Relaxed structures: P-6m2 LiPd(0001) on P63/mmc K3Sb(0001)

19 cells of LiPd(0001) on 4 of K3Sb(0001), with [17-80] along [11-20]; the film is strained by +0.2% and +0.2% in the plane and +0.0% along its normal. The learned potential PET-MAD placed the film on the substrate, for up to three pairs of terminations. DFT then relaxed up to 6 Å on each side of the interface, with the rest of the substrate held and the rest of the film rigid, and the same atoms of each slab alone.

The interface (60 K, 57 Li, 57 Pd and 20 Sb atoms), relaxed in r2SCAN+rVV10:
194
Lattice="12.0602 0 0 -6.0301 10.4444 0 0 0 50.4" pbc="T T F"
K 0.003 3.482 6.508
K 6.033 3.482 6.508
K -3.012 8.704 6.508
K 3.018 8.704 6.508
Sb 3.023 1.746 8.241
Sb 9.053 1.746 8.241
Sb 0.008 6.968 8.241
Sb 6.038 6.968 8.241
K -3.011 5.22 8.295
K 3.019 5.22 8.295
K -6.026 10.442 8.295
K 0.004 10.442 8.295
K -0.009 3.477 10.078
K 6.021 3.477 10.078
K -3.024 8.699 10.078
K 3.006 8.699 10.078
K 3.015 1.741 11.852
K 9.045 1.741 11.852
K 0 6.963 11.852
K 6.03 6.963 11.852
K 0 0 13.637
K 6.03 0 13.637
Sb 0 3.482 13.637
Sb 6.03 3.482 13.637
K -3.015 5.222 13.637
K 3.015 5.222 13.637
Sb -3.015 8.704 13.637
Sb 3.015 8.704 13.637
K 3.015 1.741 15.422
K 9.045 1.741 15.422
K 0 6.963 15.422
K 6.03 6.963 15.422
K 0 3.482 17.198
K 6.03 3.482 17.198
K -3.015 8.704 17.198
K 3.015 8.704 17.198
K 0 0 18.983
K 6.03 0 18.983
Sb 3.015 1.741 18.983
Sb 9.045 1.741 18.983
K -3.015 5.222 18.983
K 3.015 5.222 18.983
Sb 0 6.963 18.983
Sb 6.03 6.963 18.983
K 0 3.482 20.769
K 6.03 3.482 20.769
K -3.015 8.704 20.769
K 3.015 8.704 20.769
K 3.015 1.741 22.544
K 9.045 1.741 22.544
K 0 6.963 22.544
K 6.03 6.963 22.544
K 0 0 24.33
K 6.03 0 24.33
Sb 0 3.482 24.33
Sb 6.03 3.482 24.33
K -3.015 5.222 24.33
K 3.015 5.222 24.33
Sb -3.015 8.704 24.33
Sb 3.015 8.704 24.33
K 3.015 1.741 26.115
K 9.045 1.741 26.115
K 0 6.963 26.115
K 6.03 6.963 26.115
K 0.003 3.485 27.893
K 6.032 3.482 27.891
K -3.016 8.708 27.895
K 3.016 8.699 27.892
Sb 3.016 1.74 29.682
Sb 9.046 1.743 29.686
Sb 0 6.965 29.69
Sb 6.032 6.966 29.687
K 6.046 0.008 30.73
K 3.013 5.218 30.737
K 9.038 5.214 30.731
K -0.003 0.007 30.751
K 0.007 3.451 31.167
K 6.016 3.493 31.165
K -3.019 8.724 31.171
K 3.041 8.704 31.166
Pd 2.893 0.634 33.745
Pd 7.666 1.189 33.748
Pd 7.021 6.676 33.731
Pd -0.275 7.232 33.722
Pd 10.19 0.094 33.789
Pd 0.371 1.72 33.832
Pd 5.108 2.262 33.837
Pd 9.88 2.826 33.755
Pd 2.584 3.373 33.758
Pd 4.799 5.035 33.804
Pd -2.484 5.584 33.845
Pd 2.258 6.142 33.809
Pd 4.504 7.771 33.806
Pd -5.351 9.414 33.817
Pd -0.605 9.974 33.842
Pd 7.363 3.939 33.861
Pd 0.041 4.509 33.901
Pd 1.916 8.884 33.895
Pd -2.807 8.312 33.971
Li 1.329 0.426 35.808
Li 6.105 1.001 35.814
Li 10.839 1.558 35.803
Li 3.515 2.094 35.796
Li 8.303 2.638 35.803
Li 1.01 3.201 35.829
Li 5.746 3.744 35.828
Li -1.569 4.265 35.836
Li 3.203 4.836 35.797
Li 7.973 5.434 35.818
Li 0.682 5.987 35.823
Li 5.45 6.49 35.797
Li 2.924 7.589 35.832
Li -4.436 8.121 35.844
Li 0.318 8.677 35.83
Li 5.099 9.262 35.809
Li 2.576 10.359 35.821
Li -1.817 7.019 35.852
Li -2.189 9.84 35.852
Pd 10.19 0.083 37.912
Pd 2.887 0.636 37.921
Pd 7.652 1.182 37.916
Pd 0.352 1.73 37.91
Pd 5.11 2.277 37.91
Pd 9.872 2.824 37.917
Pd 2.575 3.379 37.913
Pd 7.334 3.928 37.909
Pd 0.034 4.48 37.914
Pd 4.793 5.03 37.909
Pd -2.507 5.575 37.923
Pd 2.258 6.126 37.915
Pd 7.012 6.674 37.922
Pd -0.28 7.227 37.931
Pd 4.482 7.777 37.913
Pd -2.823 8.326 37.918
Pd 1.939 8.876 37.912
Pd -5.364 9.427 37.916
Pd -0.6 9.978 37.921
Li 1.31 0.453 39.941
Li 6.071 1.002 39.941
Li 10.831 1.552 39.941
Li 3.532 2.102 39.941
Li 8.292 2.652 39.941
Li 0.993 3.201 39.941
Li 5.753 3.751 39.941
Li -1.546 4.301 39.941
Li 3.214 4.851 39.941
Li 7.975 5.4 39.941
Li 0.675 5.95 39.941
Li 5.436 6.5 39.941
Li -1.863 7.049 39.941
Li 2.897 7.599 39.941
Li -4.402 8.149 39.941
Li 0.358 8.698 39.941
Li 5.119 9.248 39.941
Li -2.181 9.798 39.941
Li 2.58 10.348 39.941
Pd 10.194 0.081 41.995
Pd 2.894 0.631 41.995
Pd 7.655 1.181 41.995
Pd 0.355 1.731 41.995
Pd 5.116 2.28 41.995
Pd 9.876 2.83 41.995
Pd 2.577 3.38 41.995
Pd 7.337 3.929 41.995
Pd 0.038 4.479 41.995
Pd 4.798 5.029 41.995
Pd -2.501 5.578 41.995
Pd 2.259 6.128 41.995
Pd 7.02 6.678 41.995
Pd -0.28 7.228 41.995
Pd 4.481 7.777 41.995
Pd -2.819 8.327 41.995
Pd 1.942 8.877 41.995
Pd -5.358 9.426 41.995
Pd -0.597 9.976 41.995
Li 1.302 0.448 43.899
Li 6.063 0.998 43.899
Li 10.824 1.547 43.899
Li 3.524 2.097 43.899
Li 8.285 2.647 43.899
Li 0.985 3.196 43.899
Li 5.746 3.746 43.899
Li -1.554 4.296 43.899
Li 3.207 4.846 43.899
Li 7.967 5.395 43.899
Li 0.668 5.945 43.899
Li 5.428 6.495 43.899
Li -1.871 7.044 43.899
Li 2.889 7.594 43.899
Li -4.41 8.144 43.899
Li 0.35 8.694 43.899
Li 5.111 9.243 43.899
Li -2.189 9.793 43.899
Li 2.572 10.343 43.899

The strained slab of P-6m2 LiPd(0001) alone (57 Li and 57 Pd atoms), relaxed in r2SCAN+rVV10:
114
Lattice="12.0602 0 0 -6.0301 10.4444 0 0 0 23.04" pbc="T T F"
Pd 10.197 0.087 6.505
Pd 2.898 0.636 6.505
Pd 7.657 1.186 6.505
Pd 0.358 1.736 6.505
Pd 5.118 2.286 6.504
Pd 9.879 2.835 6.506
Pd 2.58 3.385 6.505
Pd 7.34 3.934 6.504
Pd 0.04 4.484 6.502
Pd 4.801 5.034 6.503
Pd -2.499 5.583 6.504
Pd 2.262 6.133 6.503
Pd 7.024 6.682 6.505
Pd -0.277 7.232 6.504
Pd 4.484 7.782 6.504
Pd -2.816 8.332 6.5
Pd 1.944 8.882 6.502
Pd -5.354 9.432 6.505
Pd -0.594 9.98 6.504
Li 1.309 0.446 8.484
Li 6.07 1 8.485
Li 10.831 1.55 8.484
Li 3.528 2.099 8.484
Li 8.289 2.648 8.485
Li 0.988 3.199 8.486
Li 5.751 3.748 8.486
Li -1.551 4.296 8.486
Li 3.211 4.846 8.483
Li 7.976 5.399 8.485
Li 0.674 5.948 8.483
Li 5.435 6.495 8.483
Li -1.863 7.046 8.484
Li 2.896 7.594 8.485
Li -4.404 8.145 8.485
Li 0.353 8.695 8.483
Li 5.115 9.246 8.484
Li -2.183 9.796 8.485
Li 2.577 10.342 8.485
Pd 10.196 0.08 10.573
Pd 2.896 0.63 10.573
Pd 7.657 1.18 10.573
Pd 0.357 1.729 10.573
Pd 5.118 2.279 10.573
Pd 9.879 2.829 10.573
Pd 2.579 3.378 10.572
Pd 7.34 3.928 10.573
Pd 0.04 4.477 10.572
Pd 4.801 5.027 10.573
Pd -2.498 5.578 10.574
Pd 2.263 6.127 10.573
Pd 7.023 6.676 10.573
Pd -0.276 7.227 10.573
Pd 4.484 7.775 10.572
Pd -2.816 8.326 10.572
Pd 1.945 8.875 10.573
Pd -5.355 9.425 10.573
Pd -0.594 9.975 10.573
Li 1.309 0.446 12.582
Li 6.069 0.995 12.582
Li 10.83 1.545 12.582
Li 3.53 2.095 12.582
Li 8.291 2.644 12.582
Li 0.991 3.194 12.582
Li 5.752 3.744 12.582
Li -1.548 4.294 12.582
Li 3.213 4.843 12.582
Li 7.973 5.393 12.582
Li 0.674 5.943 12.582
Li 5.435 6.492 12.582
Li -1.865 7.042 12.582
Li 2.896 7.592 12.582
Li -4.404 8.142 12.582
Li 0.357 8.691 12.582
Li 5.117 9.241 12.582
Li -2.182 9.791 12.582
Li 2.578 10.34 12.582
Pd 10.192 0.074 14.637
Pd 2.892 0.624 14.637
Pd 7.653 1.174 14.637
Pd 0.353 1.723 14.637
Pd 5.114 2.273 14.637
Pd 9.875 2.823 14.637
Pd 2.575 3.372 14.637
Pd 7.336 3.922 14.637
Pd 0.036 4.472 14.637
Pd 4.797 5.021 14.637
Pd -2.503 5.571 14.637
Pd 2.258 6.121 14.637
Pd 7.018 6.671 14.637
Pd -0.281 7.22 14.637
Pd 4.479 7.77 14.637
Pd -2.82 8.32 14.637
Pd 1.94 8.869 14.637
Pd -5.359 9.419 14.637
Pd -0.599 9.969 14.637
Li 1.301 0.441 16.54
Li 6.061 0.99 16.54
Li 10.822 1.54 16.54
Li 3.522 2.09 16.54
Li 8.283 2.639 16.54
Li 0.984 3.189 16.54
Li 5.744 3.739 16.54
Li -1.556 4.289 16.54
Li 3.205 4.838 16.54
Li 7.966 5.388 16.54
Li 0.666 5.938 16.54
Li 5.427 6.487 16.54
Li -1.873 7.037 16.54
Li 2.888 7.587 16.54
Li -4.412 8.136 16.54
Li 0.349 8.686 16.54
Li 5.109 9.236 16.54
Li -2.19 9.786 16.54
Li 2.57 10.335 16.54

The interface (60 K, 57 Li, 57 Pd and 20 Sb atoms), relaxed in r2SCAN+rVV10:
194
Lattice="12.0602 0 0 -6.0301 10.4444 0 0 0 51.84" pbc="T T F"
K 0.003 3.482 6.814
K 6.033 3.482 6.814
K -3.012 8.704 6.814
K 3.018 8.704 6.814
Sb 3.023 1.746 8.547
Sb 9.053 1.746 8.547
Sb 0.008 6.968 8.547
Sb 6.038 6.968 8.547
K -3.011 5.22 8.601
K 3.019 5.22 8.601
K -6.026 10.442 8.601
K 0.004 10.442 8.601
K -0.009 3.477 10.383
K 6.021 3.477 10.383
K -3.024 8.699 10.383
K 3.006 8.699 10.383
K 3.015 1.741 12.158
K 9.045 1.741 12.158
K 0 6.963 12.158
K 6.03 6.963 12.158
K 0 0 13.943
K 6.03 0 13.943
Sb 0 3.482 13.943
Sb 6.03 3.482 13.943
K -3.015 5.222 13.943
K 3.015 5.222 13.943
Sb -3.015 8.704 13.943
Sb 3.015 8.704 13.943
K 3.015 1.741 15.729
K 9.045 1.741 15.729
K 0 6.963 15.729
K 6.03 6.963 15.729
K 0 3.482 17.504
K 6.03 3.482 17.504
K -3.015 8.704 17.504
K 3.015 8.704 17.504
K 0 0 19.29
K 6.03 0 19.29
Sb 3.015 1.741 19.29
Sb 9.045 1.741 19.29
K -3.015 5.222 19.29
K 3.015 5.222 19.29
Sb 0 6.963 19.29
Sb 6.03 6.963 19.29
K 0 3.482 21.075
K 6.03 3.482 21.075
K -3.015 8.704 21.075
K 3.015 8.704 21.075
K 3.015 1.741 22.85
K 9.045 1.741 22.85
K 0 6.963 22.85
K 6.03 6.963 22.85
K 0 0 24.636
K 6.03 0 24.636
Sb 0 3.482 24.636
Sb 6.03 3.482 24.636
K -3.015 5.222 24.636
K 3.015 5.222 24.636
Sb -3.015 8.704 24.636
Sb 3.015 8.704 24.636
K 3.015 1.741 26.421
K 9.045 1.741 26.421
K 0 6.963 26.421
K 6.03 6.963 26.421
K 0.019 3.48 28.188
K 6.016 3.603 28.187
K 3.122 8.632 28.186
K -3.121 8.653 28.186
K 0.013 10.437 29.941
Sb 3.016 1.74 29.975
Sb 9.069 1.742 29.978
Sb 0.01 6.942 29.972
Sb 6.031 6.959 30.016
K 3.039 5.224 30.611
K 9.027 5.233 30.557
K -6.012 10.417 30.589
K 6.042 3.27 31.647
K -0.02 3.479 31.627
K 2.868 8.801 31.642
K -2.816 8.788 31.651
Li 3.785 1.138 34.824
Li 8.543 1.687 34.775
Li 0.603 7.739 34.837
Li 6.32 0.04 34.932
Li 11.084 0.588 34.922
Li 3.464 3.896 34.925
Li 8.23 4.433 34.944
Li 5.683 5.53 34.873
Li -1.62 6.082 34.9
Li -4.145 7.184 34.926
Li 5.366 8.295 34.861
Li 1.236 2.236 34.95
Li -1.301 3.345 35.005
Li 0.932 4.983 34.966
Li 3.136 6.633 34.957
Li -1.926 8.839 35.044
Li -4.473 9.941 34.967
Li 6.002 2.783 35.061
Li 2.83 9.387 35.055
Pd 7.887 0.218 36.891
Pd 0.588 0.753 36.898
Pd 5.342 1.287 36.896
Pd 10.107 1.841 36.874
Pd 2.823 2.399 36.87
Pd 7.591 2.948 36.891
Pd 0.278 3.499 36.912
Pd 5.031 4.06 36.904
Pd -2.265 4.608 36.903
Pd 2.5 5.146 36.901
Pd 7.253 5.693 36.874
Pd -0.045 6.253 36.872
Pd 4.723 6.802 36.863
Pd -2.584 7.341 36.901
Pd 2.172 7.889 36.899
Pd 6.94 8.445 36.877
Pd -0.343 8.996 36.898
Pd 4.414 9.543 36.9
Pd -2.903 10.105 36.901
Li 6.318 0.037 38.986
Li 11.076 0.589 38.98
Li 3.778 1.137 38.974
Li 8.539 1.687 38.972
Li 1.241 2.234 38.975
Li 6 2.785 38.975
Li -1.302 3.333 38.977
Li 3.46 3.884 38.981
Li 8.219 4.436 38.98
Li 0.922 4.985 38.978
Li 5.682 5.535 38.97
Li -1.615 6.083 38.979
Li 3.147 6.634 38.978
Li 7.904 7.183 38.972
Li 0.605 7.731 38.975
Li 5.365 8.283 38.971
Li -1.934 8.832 38.978
Li 2.824 9.383 38.975
Li -4.475 9.928 38.98
Pd 7.896 0.214 41.001
Pd 0.597 0.764 41.001
Pd 5.357 1.313 41.001
Pd 10.118 1.863 41.001
Pd 2.818 2.413 41.001
Pd 7.579 2.962 41.001
Pd 0.279 3.512 41.001
Pd 5.04 4.062 41.001
Pd -2.26 4.612 41.001
Pd 2.501 5.161 41.001
Pd 7.262 5.711 41.001
Pd -0.038 6.261 41.001
Pd 4.723 6.81 41.001
Pd -2.577 7.36 41.001
Pd 2.184 7.91 41.001
Pd 6.944 8.46 41.001
Pd -0.355 9.009 41.001
Pd 4.405 9.559 41.001
Pd -2.894 10.109 41.001
Li 6.303 0.026 43.084
Li 11.064 0.575 43.084
Li 3.764 1.125 43.084
Li 8.525 1.675 43.084
Li 1.225 2.224 43.084
Li 5.986 2.774 43.084
Li -1.314 3.324 43.084
Li 3.447 3.874 43.084
Li 8.207 4.423 43.084
Li 0.908 4.973 43.084
Li 5.668 5.523 43.084
Li -1.631 6.072 43.084
Li 3.13 6.622 43.084
Li 7.89 7.172 43.084
Li 0.591 7.722 43.084
Li 5.351 8.271 43.084
Li -1.948 8.821 43.084
Li 2.812 9.371 43.084
Li -4.487 9.92 43.084
Pd 7.892 0.212 45.059
Pd 0.593 0.762 45.059
Pd 5.353 1.312 45.059
Pd 10.114 1.861 45.059
Pd 2.814 2.411 45.059
Pd 7.575 2.961 45.059
Pd 0.275 3.51 45.059
Pd 5.036 4.06 45.059
Pd -2.264 4.61 45.059
Pd 2.497 5.16 45.059
Pd 7.258 5.709 45.059
Pd -0.042 6.259 45.059
Pd 4.719 6.809 45.059
Pd -2.581 7.359 45.059
Pd 2.18 7.908 45.059
Pd 6.94 8.458 45.059
Pd -0.359 9.008 45.059
Pd 4.401 9.557 45.059
Pd -2.898 10.107 45.059

The strained slab of P-6m2 LiPd(0001) alone (57 Li and 57 Pd atoms), relaxed in r2SCAN+rVV10:
114
Lattice="12.0602 0 0 -6.0301 10.4444 0 0 0 23.04" pbc="T T F"
Li 6.326 0.033 6.43
Li 11.087 0.583 6.429
Li 3.787 1.133 6.429
Li 8.548 1.682 6.429
Li 1.248 2.232 6.429
Li 6.009 2.782 6.429
Li -1.291 3.332 6.429
Li 3.47 3.881 6.429
Li 8.231 4.431 6.429
Li 0.931 4.981 6.429
Li 5.692 5.53 6.429
Li -1.608 6.08 6.43
Li 3.153 6.63 6.429
Li 7.913 7.179 6.429
Li 0.614 7.729 6.429
Li 5.374 8.279 6.429
Li -1.926 8.829 6.43
Li 2.835 9.378 6.429
Li -4.464 9.928 6.429
Pd 7.903 0.196 8.365
Pd 0.603 0.746 8.365
Pd 5.364 1.296 8.365
Pd 10.124 1.845 8.365
Pd 2.825 2.395 8.365
Pd 7.585 2.945 8.365
Pd 0.286 3.494 8.365
Pd 5.046 4.044 8.365
Pd -2.253 4.594 8.365
Pd 2.507 5.144 8.365
Pd 7.268 5.693 8.365
Pd -0.032 6.243 8.365
Pd 4.729 6.793 8.365
Pd -2.571 7.342 8.365
Pd 2.19 7.892 8.365
Pd 6.951 8.442 8.365
Pd -0.349 8.991 8.365
Pd 4.412 9.541 8.365
Pd -2.888 10.091 8.365
Li 6.326 0.031 10.457
Li 11.086 0.581 10.456
Li 3.787 1.131 10.457
Li 8.547 1.681 10.457
Li 1.248 2.23 10.457
Li 6.008 2.78 10.457
Li -1.291 3.33 10.457
Li 3.469 3.879 10.457
Li 8.23 4.429 10.457
Li 0.93 4.979 10.457
Li 5.691 5.528 10.457
Li -1.608 6.079 10.457
Li 3.152 6.628 10.456
Li 7.913 7.178 10.457
Li 0.613 7.727 10.457
Li 5.374 8.277 10.457
Li -1.926 8.827 10.457
Li 2.835 9.376 10.457
Li -4.465 9.926 10.457
Pd 7.908 0.207 12.476
Pd 0.608 0.756 12.476
Pd 5.369 1.306 12.476
Pd 10.129 1.856 12.476
Pd 2.83 2.405 12.476
Pd 7.59 2.955 12.476
Pd 0.291 3.505 12.476
Pd 5.051 4.055 12.476
Pd -2.248 4.604 12.476
Pd 2.512 5.154 12.476
Pd 7.273 5.704 12.476
Pd -0.027 6.253 12.476
Pd 4.734 6.803 12.476
Pd -2.566 7.353 12.476
Pd 2.195 7.903 12.476
Pd 6.955 8.452 12.476
Pd -0.344 9.002 12.476
Pd 4.417 9.552 12.476
Pd -2.883 10.101 12.476
Li 6.315 0.018 14.559
Li 11.075 0.568 14.559
Li 3.775 1.118 14.559
Li 8.536 1.667 14.559
Li 1.236 2.217 14.559
Li 5.997 2.767 14.559
Li -1.303 3.317 14.559
Li 3.458 3.866 14.559
Li 8.219 4.416 14.559
Li 0.919 4.966 14.559
Li 5.68 5.516 14.559
Li -1.62 6.065 14.559
Li 3.141 6.615 14.559
Li 7.901 7.165 14.559
Li 0.602 7.714 14.559
Li 5.362 8.264 14.559
Li -1.937 8.814 14.559
Li 2.823 9.363 14.559
Li -4.476 9.913 14.559
Pd 7.904 0.205 16.534
Pd 0.604 0.755 16.534
Pd 5.365 1.304 16.534
Pd 10.125 1.854 16.534
Pd 2.826 2.404 16.534
Pd 7.586 2.954 16.534
Pd 0.287 3.503 16.534
Pd 5.047 4.053 16.534
Pd -2.252 4.603 16.534
Pd 2.508 5.152 16.534
Pd 7.269 5.702 16.534
Pd -0.031 6.252 16.534
Pd 4.73 6.802 16.534
Pd -2.57 7.351 16.534
Pd 2.191 7.901 16.534
Pd 6.952 8.451 16.534
Pd -0.348 9 16.534
Pd 4.412 9.55 16.534
Pd -2.887 10.1 16.534
